Relaxed structures from a DFT study of the etch step *Al + *OH + HF(g) + H2O(g) → *Al-F + H2O(g) + H2O(g) (HF turning OH into H2O, with H2O as the proton's relay) on amorphous Al2O3 with 7.2 OH per nm²

They can include metastable forms and reference structures, such as a clean host or a free molecule. Learned potentials proposed many of the starting structures, and made any amorphous part.

A slab (Al36FH17O62), relaxed in r2SCAN+rVV10 with the first 52 atoms held:
116
Lattice="10.3634 0 0 -0.0736 10.699 0 0 0 27.5" pbc="T T F"
H 0.559 4.656 6
H 9.607 0.713 6.199
H 5.632 10.403 6.731
O 0.467 5.129 6.829
O 9.748 10.666 6.761
H 9.216 6.821 7.071
O 5.081 10.394 7.52
H 5.85 3.325 7.611
H 1.074 0.032 7.696
O 8.667 6.339 7.703
O 9.895 2.857 7.856
O 7.309 9.059 7.923
O 7.394 1.112 8.008
O 5.21 2.731 8.013
O 2.407 3.369 8.13
Al 9.449 4.684 8.081
Al 1.776 5.05 8.104
O 2.843 6.349 8.106
Al 8.641 10.293 8.097
O 1.708 0.529 8.281
Al 1.059 2.227 8.485
Al 5.694 1.061 8.626
O 7.882 4.029 8.639
O 9.609 8.793 8.656
Al 8.473 2.212 8.85
Al 5.698 9.097 8.78
Al 8.071 7.672 8.858
O 3.776 9.044 9.201
Al 3.864 3.176 9.336
O 0.419 4.942 9.326
O 9.387 0.712 9.424
Al 3.141 7.388 9.432
O 4.031 1.361 9.509
O 6.329 7.542 9.528
Al 2.936 10.63 9.5
O 5.972 10.427 9.972
Al 6.879 4.149 10.114
O 0.801 2.328 10.245
O 5.134 4.168 10.174
Al 10.305 8.272 10.16
O 1.593 7.613 10.329
O 9.011 7.104 10.36
O 7.605 2.534 10.503
O 2.728 4.054 10.619
Al 0.226 0.58 10.739
O 4.096 6.629 10.674
Al 0.954 4.024 10.781
O 1.936 10.629 10.955
O 7.274 5.504 11.122
Al 5.875 6.843 11.183
O 9.971 9.604 11.252
Al 4.009 4.947 11.604
Al 5.887 10.119 11.636
Al 8.891 5.939 11.702
O 10.053 4.548 11.953
Al 8.014 1.817 12.089
Al 1.988 7.263 12.083
O 9.74 1.319 12.223
O 6.372 8.45 12.19
O 4.384 10.546 12.469
O 6.878 0.561 12.572
O 2.468 5.64 12.566
O 5.235 5.968 12.62
O 0.27 7.418 12.67
Al 2.557 10.389 12.697
O 4.501 3.573 12.777
Al 10.096 9.119 12.894
O 2.739 8.523 13.059
O 7.631 3.111 13.2
O 2.291 1.433 13.308
O 8.61 5.93 13.51
O 0.882 10.212 13.537
Al 0.407 1.189 13.72
Al 3.476 2.585 13.829
Al 6.003 3.341 13.783
Al 9.672 4.38 13.805
Al 7.061 8.514 13.874
Al 5.337 0.248 14.014
O 8.814 8.619 13.955
O 0.271 2.908 14.345
Al 2.261 5.351 14.311
Al 5.121 6.147 14.325
O 5.06 1.92 14.5
O 0.543 5.515 14.543
Al 9.969 7.055 14.485
H 1.23 3.247 14.662
O 2.585 3.721 14.8
O 6.483 7.15 14.797
O 3.849 10.034 14.839
O 6.597 10.002 14.769
O 6.043 4.72 14.92
O 3.482 6.557 14.869
Al 2.845 8.336 14.936
O 9.418 0.889 14.966
Al 7.634 5.649 15.089
O 0.999 8.037 15.22
O 8.652 4.158 15.353
Al 8.011 10.642 15.666
Al 9.141 2.515 15.787
H 3.809 10.129 15.808
O 8.838 6.758 15.944
H 0.795 8.445 16.085
O 7.597 1.591 16.323
H 8.523 7.608 16.327
O 3.181 8.655 16.652
O 8.344 9.392 16.8
O 1.606 0.733 16.893
H 6.91 1.853 16.934
H 0.954 1.494 17.09
O 10.185 2.529 17.203
H 2.779 8.135 17.346
H 9.164 9.442 17.31
H 1.006 10.225 17.316
H 2.414 0.91 17.383
H 0.093 3.39 17.526
F 0.565 9.347 17.596

A slab (Al36FH17O62), relaxed in r2SCAN+rVV10 with the first 52 atoms held:
116
Lattice="10.3634 0 0 -0.0736 10.699 0 0 0 27.5" pbc="T T F"
H 0.559 4.656 6
H 9.607 0.713 6.199
H 5.632 10.403 6.731
O 0.467 5.129 6.829
O 9.748 10.666 6.761
H 9.216 6.821 7.071
O 5.081 10.394 7.52
H 5.85 3.325 7.611
H 1.074 0.032 7.696
O 8.667 6.339 7.703
O 9.895 2.857 7.856
O 7.309 9.059 7.923
O 7.394 1.112 8.008
O 5.21 2.731 8.013
O 2.407 3.369 8.13
Al 9.449 4.684 8.081
Al 1.776 5.05 8.104
O 2.843 6.349 8.106
Al 8.641 10.293 8.097
O 1.708 0.529 8.281
Al 1.059 2.227 8.485
Al 5.694 1.061 8.626
O 7.882 4.029 8.639
O 9.609 8.793 8.656
Al 8.473 2.212 8.85
Al 5.698 9.097 8.78
Al 8.071 7.672 8.858
O 3.776 9.044 9.201
Al 3.864 3.176 9.336
O 0.419 4.942 9.326
O 9.387 0.712 9.424
Al 3.141 7.388 9.432
O 4.031 1.361 9.509
O 6.329 7.542 9.528
Al 2.936 10.63 9.5
O 5.972 10.427 9.972
Al 6.879 4.149 10.114
O 0.801 2.328 10.245
O 5.134 4.168 10.174
Al 10.305 8.272 10.16
O 1.593 7.613 10.329
O 9.011 7.104 10.36
O 7.605 2.534 10.503
O 2.728 4.054 10.619
Al 0.226 0.58 10.739
O 4.096 6.629 10.674
Al 0.954 4.024 10.781
O 1.936 10.629 10.955
O 7.274 5.504 11.122
Al 5.875 6.843 11.183
O 9.971 9.604 11.252
Al 4.009 4.947 11.604
Al 5.882 10.115 11.636
Al 8.893 5.937 11.705
O 10.052 4.543 11.95
Al 8.012 1.819 12.087
Al 1.988 7.262 12.085
O 9.737 1.319 12.216
O 6.373 8.452 12.195
O 4.381 10.544 12.474
O 6.867 0.569 12.567
O 2.478 5.645 12.574
O 5.232 5.972 12.624
O 0.267 7.407 12.662
Al 2.556 10.387 12.685
O 4.512 3.568 12.768
Al 10.097 9.108 12.893
O 2.727 8.53 13.067
O 7.642 3.118 13.196
O 2.305 1.415 13.335
O 8.605 5.911 13.514
O 0.881 10.209 13.533
Al 0.399 1.186 13.709
Al 3.491 2.585 13.827
Al 6.011 3.341 13.782
Al 9.662 4.359 13.805
Al 7.065 8.511 13.883
O 8.817 8.597 13.948
Al 5.368 0.249 14.008
O 0.284 2.901 14.331
Al 2.261 5.357 14.319
Al 5.122 6.152 14.33
O 5.072 1.918 14.495
O 0.54 5.501 14.535
Al 9.959 7.036 14.479
H 1.237 3.244 14.646
O 2.599 3.726 14.789
O 6.485 7.148 14.806
O 6.633 10.014 14.767
O 6.043 4.719 14.918
O 3.481 6.575 14.888
Al 2.826 8.346 14.944
O 3.941 9.975 14.868
O 9.429 0.879 14.958
Al 7.638 5.629 15.101
O 0.98 8.023 15.216
O 8.664 4.13 15.368
Al 8.038 10.633 15.688
Al 9.192 2.495 15.819
H 4.004 10.003 15.84
O 8.839 6.739 15.944
H 0.781 8.322 16.126
H 8.518 7.589 16.325
O 7.647 1.572 16.374
O 3.054 8.745 16.67
O 8.336 9.354 16.791
H 7 1.812 17.036
H 2.18 0.213 17.137
O 10.298 2.41 17.173
H 9.127 9.31 17.346
H 2.681 8.217 17.376
H 0.906 1.145 17.493
H 0.245 3.218 17.583
O 1.463 0.354 17.766
F 0.408 8.889 17.808
H 0.812 9.846 17.823

A slab (Al36FH17O62), relaxed in r2SCAN+rVV10 with the first 52 atoms held:
116
Lattice="10.3634 0 0 -0.0736 10.699 0 0 0 27.5" pbc="T T F"
H 0.559 4.656 6
H 9.607 0.713 6.199
H 5.632 10.403 6.731
O 0.467 5.129 6.829
O 9.748 10.666 6.761
H 9.216 6.821 7.071
O 5.081 10.394 7.52
H 5.85 3.325 7.611
H 1.074 0.032 7.696
O 8.667 6.339 7.703
O 9.895 2.857 7.856
O 7.309 9.059 7.923
O 7.394 1.112 8.008
O 5.21 2.731 8.013
O 2.407 3.369 8.13
Al 9.449 4.684 8.081
Al 1.776 5.05 8.104
O 2.843 6.349 8.106
Al 8.641 10.293 8.097
O 1.708 0.529 8.281
Al 1.059 2.227 8.485
Al 5.694 1.061 8.626
O 7.882 4.029 8.639
O 9.609 8.793 8.656
Al 8.473 2.212 8.85
Al 5.698 9.097 8.78
Al 8.071 7.672 8.858
O 3.776 9.044 9.201
Al 3.864 3.176 9.336
O 0.419 4.942 9.326
O 9.387 0.712 9.424
Al 3.141 7.388 9.432
O 4.031 1.361 9.509
O 6.329 7.542 9.528
Al 2.936 10.63 9.5
O 5.972 10.427 9.972
Al 6.879 4.149 10.114
O 0.801 2.328 10.245
O 5.134 4.168 10.174
Al 10.305 8.272 10.16
O 1.593 7.613 10.329
O 9.011 7.104 10.36
O 7.605 2.534 10.503
O 2.728 4.054 10.619
Al 0.226 0.58 10.739
O 4.096 6.629 10.674
Al 0.954 4.024 10.781
O 1.936 10.629 10.955
O 7.274 5.504 11.122
Al 5.875 6.843 11.183
O 9.971 9.604 11.252
Al 4.009 4.947 11.604
Al 5.888 10.119 11.636
Al 8.891 5.94 11.702
O 10.053 4.549 11.952
Al 8.015 1.817 12.088
Al 1.989 7.262 12.083
O 9.741 1.319 12.224
O 6.372 8.45 12.19
O 4.385 10.547 12.469
O 6.88 0.561 12.571
O 2.469 5.639 12.566
O 5.236 5.966 12.62
O 0.27 7.419 12.67
Al 2.558 10.389 12.697
O 4.501 3.571 12.777
Al 10.096 9.119 12.894
O 2.74 8.523 13.059
O 7.632 3.111 13.199
O 2.293 1.433 13.31
O 8.61 5.931 13.51
O 0.883 10.212 13.537
Al 0.408 1.19 13.722
Al 3.477 2.585 13.833
Al 6.003 3.343 13.781
Al 9.672 4.381 13.804
Al 7.061 8.515 13.873
Al 5.336 0.247 14.015
O 8.814 8.621 13.955
O 0.271 2.91 14.342
Al 2.261 5.35 14.311
Al 5.121 6.147 14.324
O 5.062 1.92 14.505
O 0.544 5.516 14.543
Al 9.97 7.056 14.485
H 1.229 3.248 14.662
O 2.586 3.722 14.803
O 6.483 7.151 14.796
O 3.848 10.035 14.84
O 6.596 10.002 14.769
O 6.043 4.72 14.919
O 3.482 6.556 14.868
Al 2.847 8.335 14.936
O 9.424 0.889 14.972
Al 7.635 5.651 15.089
O 1 8.039 15.219
O 8.653 4.16 15.352
Al 8.01 10.645 15.664
Al 9.141 2.517 15.787
H 3.807 10.129 15.81
O 8.838 6.761 15.943
H 0.795 8.456 16.08
O 7.595 1.594 16.316
H 8.524 7.612 16.326
O 3.186 8.652 16.651
H 6.849 1.881 16.84
O 8.347 9.394 16.797
O 1.629 0.756 16.893
H 0.97 1.512 17.086
O 10.191 2.533 17.198
H 2.774 8.138 17.345
H 9.169 9.449 17.303
H 1.024 10.249 17.308
H 2.431 0.939 17.391
H 0.088 3.394 17.529
F 0.574 9.373 17.584

A slab (Al36FH13O60), relaxed in r2SCAN+rVV10 with the first 52 atoms held:
110
Lattice="10.3634 0 0 -0.0736 10.699 0 0 0 27.5" pbc="T T F"
H 0.559 4.656 6
H 9.607 0.713 6.199
H 5.632 10.403 6.731
O 0.467 5.129 6.829
O 9.748 10.666 6.761
H 9.216 6.821 7.071
O 5.081 10.394 7.52
H 5.85 3.325 7.611
H 1.074 0.032 7.696
O 8.667 6.339 7.703
O 9.895 2.857 7.856
O 7.309 9.059 7.923
O 7.394 1.112 8.008
O 5.21 2.731 8.013
O 2.407 3.369 8.13
Al 9.449 4.684 8.081
Al 1.776 5.05 8.104
O 2.843 6.349 8.106
Al 8.641 10.293 8.097
O 1.708 0.529 8.281
Al 1.059 2.227 8.485
Al 5.694 1.061 8.626
O 7.882 4.029 8.639
O 9.609 8.793 8.656
Al 8.473 2.212 8.85
Al 5.698 9.097 8.78
Al 8.071 7.672 8.858
O 3.776 9.044 9.201
Al 3.864 3.176 9.336
O 0.419 4.942 9.326
O 9.387 0.712 9.424
Al 3.141 7.388 9.432
O 4.031 1.361 9.509
O 6.329 7.542 9.528
Al 2.936 10.63 9.5
O 5.972 10.427 9.972
Al 6.879 4.149 10.114
O 0.801 2.328 10.245
O 5.134 4.168 10.174
Al 10.305 8.272 10.16
O 1.593 7.613 10.329
O 9.011 7.104 10.36
O 7.605 2.534 10.503
O 2.728 4.054 10.619
Al 0.226 0.58 10.739
O 4.096 6.629 10.674
Al 0.954 4.024 10.781
O 1.936 10.629 10.955
O 7.274 5.504 11.122
Al 5.875 6.843 11.183
O 9.971 9.604 11.252
Al 4.009 4.947 11.604
Al 5.888 10.115 11.645
Al 8.894 5.93 11.689
O 10.058 4.547 11.951
Al 8.009 1.815 12.091
Al 1.99 7.269 12.082
O 9.741 1.333 12.203
O 6.378 8.446 12.208
O 4.387 10.524 12.503
O 6.888 0.547 12.58
O 2.477 5.651 12.569
O 5.231 5.974 12.624
O 0.264 7.42 12.647
Al 2.549 10.396 12.693
O 4.501 3.564 12.762
Al 10.092 9.124 12.898
O 2.714 8.536 13.077
O 7.612 3.126 13.17
O 2.298 1.427 13.318
O 8.615 5.925 13.494
O 0.865 10.231 13.544
Al 0.384 1.214 13.708
Al 3.484 2.583 13.827
Al 5.994 3.317 13.774
Al 9.694 4.368 13.803
Al 7.072 8.505 13.899
Al 5.346 0.222 14.05
O 8.825 8.586 13.969
O 0.312 2.926 14.334
Al 2.272 5.358 14.313
Al 5.118 6.146 14.329
Al 9.951 7.044 14.425
O 5.057 1.901 14.488
O 0.552 5.528 14.532
H 1.259 3.255 14.654
O 2.624 3.74 14.797
O 6.511 7.117 14.807
O 6.631 9.991 14.805
O 9.362 0.957 14.892
O 6.025 4.702 14.904
O 3.481 6.58 14.883
O 3.889 9.98 14.909
Al 7.618 5.594 15.036
Al 2.816 8.343 14.956
O 0.935 8.043 15.189
O 8.654 4.145 15.324
Al 8.037 10.692 15.688
F 8.85 6.672 15.847
Al 9.15 2.523 15.854
H 3.884 10.069 15.88
H 0.677 8.537 15.978
O 7.569 1.62 16.337
O 2.989 8.657 16.694
O 8.587 9.581 16.868
H 7.043 1.804 17.115
O 10.093 2.468 17.284
H 2.803 7.978 17.34
H 0.31 3.182 17.541
H 9.07 9.918 17.622

A slab (Al36FH13O60), relaxed in r2SCAN+rVV10 with the first 52 atoms held:
110
Lattice="10.3634 0 0 -0.0736 10.699 0 0 0 27.5" pbc="T T F"
H 0.559 4.656 6
H 9.607 0.713 6.199
H 5.632 10.403 6.731
O 0.467 5.129 6.829
O 9.748 10.666 6.761
H 9.216 6.821 7.071
O 5.081 10.394 7.52
H 5.85 3.325 7.611
H 1.074 0.032 7.696
O 8.667 6.339 7.703
O 9.895 2.857 7.856
O 7.309 9.059 7.923
O 7.394 1.112 8.008
O 5.21 2.731 8.013
O 2.407 3.369 8.13
Al 9.449 4.684 8.081
Al 1.776 5.05 8.104
O 2.843 6.349 8.106
Al 8.641 10.293 8.097
O 1.708 0.529 8.281
Al 1.059 2.227 8.485
Al 5.694 1.061 8.626
O 7.882 4.029 8.639
O 9.609 8.793 8.656
Al 8.473 2.212 8.85
Al 5.698 9.097 8.78
Al 8.071 7.672 8.858
O 3.776 9.044 9.201
Al 3.864 3.176 9.336
O 0.419 4.942 9.326
O 9.387 0.712 9.424
Al 3.141 7.388 9.432
O 4.031 1.361 9.509
O 6.329 7.542 9.528
Al 2.936 10.63 9.5
O 5.972 10.427 9.972
Al 6.879 4.149 10.114
O 0.801 2.328 10.245
O 5.134 4.168 10.174
Al 10.305 8.272 10.16
O 1.593 7.613 10.329
O 9.011 7.104 10.36
O 7.605 2.534 10.503
O 2.728 4.054 10.619
Al 0.226 0.58 10.739
O 4.096 6.629 10.674
Al 0.954 4.024 10.781
O 1.936 10.629 10.955
O 7.274 5.504 11.122
Al 5.875 6.843 11.183
O 9.971 9.604 11.252
Al 4.009 4.947 11.604
Al 5.891 10.122 11.642
Al 8.892 5.933 11.7
O 10.055 4.547 11.953
Al 8.015 1.817 12.087
Al 1.987 7.267 12.084
O 9.745 1.331 12.209
O 6.374 8.448 12.194
O 4.39 10.531 12.499
O 6.899 0.547 12.575
O 2.474 5.648 12.568
O 5.234 5.974 12.623
O 0.264 7.421 12.664
Al 2.553 10.394 12.69
O 4.509 3.569 12.768
Al 10.094 9.123 12.898
O 2.729 8.532 13.067
O 7.624 3.124 13.173
O 2.309 1.427 13.319
O 8.612 5.926 13.512
O 0.877 10.226 13.533
Al 0.403 1.209 13.706
Al 3.491 2.587 13.83
Al 6.007 3.334 13.778
Al 9.676 4.358 13.808
Al 7.061 8.508 13.875
Al 5.333 0.232 14.048
O 8.814 8.622 13.968
O 0.308 2.916 14.337
Al 2.267 5.353 14.312
Al 5.125 6.145 14.328
O 5.07 1.912 14.493
O 0.547 5.513 14.536
Al 9.956 7.037 14.46
H 1.255 3.251 14.655
O 2.62 3.736 14.798
O 6.492 7.144 14.808
O 6.614 9.997 14.789
O 9.403 0.923 14.917
O 6.04 4.715 14.914
O 3.486 6.569 14.877
Al 2.84 8.335 14.942
O 3.872 9.997 14.903
Al 7.637 5.613 15.087
O 0.969 8.047 15.185
O 8.651 4.123 15.333
Al 8.048 10.662 15.635
Al 9.189 2.511 15.874
O 8.853 6.72 15.945
H 3.856 10.086 15.874
H 0.786 8.441 16.047
O 7.641 1.538 16.403
H 8.548 7.54 16.363
O 3.028 8.635 16.684
F 8.516 9.455 16.706
H 7.095 1.717 17.169
O 10.157 2.506 17.282
H 2.862 7.948 17.328
H 0.377 3.232 17.491
